Relaxed surfaces of CaIn3F8 (Pm-3m)

Miller indices refer to the conventional cell with roughly a = 5.5 Å. A slab's termination, or an adsorbate's site, needn't be the most stable one. Unless it was free, the lattice is the bulk crystal's, which may come from another functional.

A (310) slab (6 Ca, 48 F and 18 In atoms), relaxed in r2SCAN+rVV10 with the first 24 atoms held:
72
Lattice="5.5345 0 0 0 17.5017 0 0 0 24.6638" pbc="T T F"
F 1.374 3.488 11.01
F 4.16 3.488 11.01
In 2.767 7.876 11.016
F 1.374 12.263 11.022
F 4.16 12.263 11.022
In 2.767 16.627 11.016
F 1.374 0.881 11.879
F 4.16 0.881 11.879
In 0 5.251 11.891
F 1.374 9.62 11.903
F 4.16 9.62 11.903
Ca 0 14.001 11.891
In 2.767 2.625 12.766
F 1.374 7.013 12.772
F 4.16 7.013 12.772
In 2.767 11.376 12.766
F 1.374 15.74 12.761
F 4.16 15.74 12.761
In 0 0 13.642
Ca 0 8.751 13.642
F 1.374 13.132 13.63
F 4.16 13.132 13.63
F 1.374 4.369 13.653
F 4.16 4.369 13.653
In 2.767 9.738 7.45
In 2.767 0.764 7.564
In 0 15.319 7.75
F 1.466 5.163 7.921
F 4.069 5.163 7.921
F 1.417 13.634 8.049
F 4.117 13.634 8.049
F 1.505 2.514 8.623
F 4.029 2.514 8.623
Ca 0 6.625 8.58
F 1.485 11.119 8.846
F 4.05 11.119 8.846
F 1.237 8.575 9.071
F 4.297 8.575 9.071
In 2.767 4.161 9.185
In 2.767 13.041 9.467
F 1.469 17.413 9.525
F 4.065 17.413 9.525
Ca 0 1.651 10.082
In 0 10.202 10.077
F 1.358 5.911 10.337
F 4.177 5.911 10.337
F 1.542 14.834 10.386
F 3.993 14.834 10.386
F 1.296 1.727 14.194
F 4.239 1.727 14.194
F 1.28 10.654 14.323
F 4.254 10.654 14.323
In 2.767 14.855 14.521
In 2.767 6.15 14.612
F 1.418 7.746 15.177
F 4.116 7.746 15.177
F 1.297 16.718 15.22
F 4.238 16.718 15.22
In 0 12.243 15.323
Ca 0 3.389 15.504
F 1.385 5.308 15.993
F 4.149 5.308 15.993
F 1.26 14.123 16.043
F 4.275 14.123 16.043
Ca 0 15.764 16.722
F 1.335 11.608 16.754
F 4.2 11.608 16.754
F 1.363 2.345 16.89
F 4.171 2.345 16.89
In 2.767 9.929 17.005
In 0 6.931 17.053
In 2.767 0.876 17.318

A (221) slab (6 Ca, 48 F and 18 In atoms), relaxed in r2SCAN+rVV10 with the first 30 atoms held:
72
Lattice="7.827 0 0 3.9135 11.7405 0 0 0 25.6372" pbc="T T F"
In 1.957 0.652 10.748
In 5.87 0.652 10.748
F 3.913 1.97 11.2
F 7.827 1.961 11.225
F 5.857 7.836 11.212
F 9.797 7.836 11.212
Ca 3.913 9.131 11.67
In 7.827 9.131 11.67
F 3.913 4.561 12.116
F 7.827 4.552 12.141
F 5.857 10.427 12.128
F 9.797 10.427 12.128
In 1.957 5.87 12.593
In 5.87 5.87 12.593
F 3.913 7.188 13.045
F 1.943 1.313 13.057
F 5.884 1.313 13.057
F 7.827 7.179 13.07
In 3.913 2.609 13.515
Ca 7.827 2.609 13.515
F 1.943 3.905 13.973
F 5.884 3.905 13.973
F 3.913 9.779 13.961
F 7.827 9.77 13.986
In 5.87 11.088 14.438
In 9.784 11.088 14.438
F 3.913 0.657 14.914
F 7.827 0.666 14.889
F 5.884 6.531 14.902
F 9.77 6.531 14.902
F 6.207 9.122 7.476
F 9.447 9.122 7.476
In 3.913 10.281 7.585
F 7.827 4.028 8.045
Ca 7.827 10.587 8.181
In 5.897 7.203 8.676
In 9.757 7.203 8.676
F 3.913 5.756 8.797
F 3.913 0.997 8.885
F 5.784 11.05 9.227
F 9.87 11.05 9.227
F 3.913 8.621 9.381
F 1.8 2.47 9.68
F 6.027 2.47 9.68
Ca 3.913 3.68 9.683
F 7.827 8.892 9.662
F 7.827 6.192 9.864
In 7.827 3.995 9.998
F 1.974 4.798 10.643
F 5.853 4.798 10.643
F 3.913 11.387 10.98
F 7.827 11.276 11.053
F 5.822 9.015 15.237
F 9.832 9.015 15.237
In 3.913 7.931 15.276
Ca 7.827 7.769 15.446
F 3.913 3.062 15.548
F 7.827 3.078 15.916
F 6.149 11.423 16.503
F 9.505 11.423 16.503
F 3.913 9.442 16.846
In 1.935 4.705 16.87
In 5.892 4.705 16.87
F 7.827 6.1 16.857
F 3.913 6.728 16.856
Ca 3.913 1.39 17.072
F 7.827 9.159 17.207
In 7.827 1.36 17.523
F 2.126 2.236 17.903
F 5.701 2.236 17.903
In 5.8 9.835 18.251
In 9.854 9.835 18.251
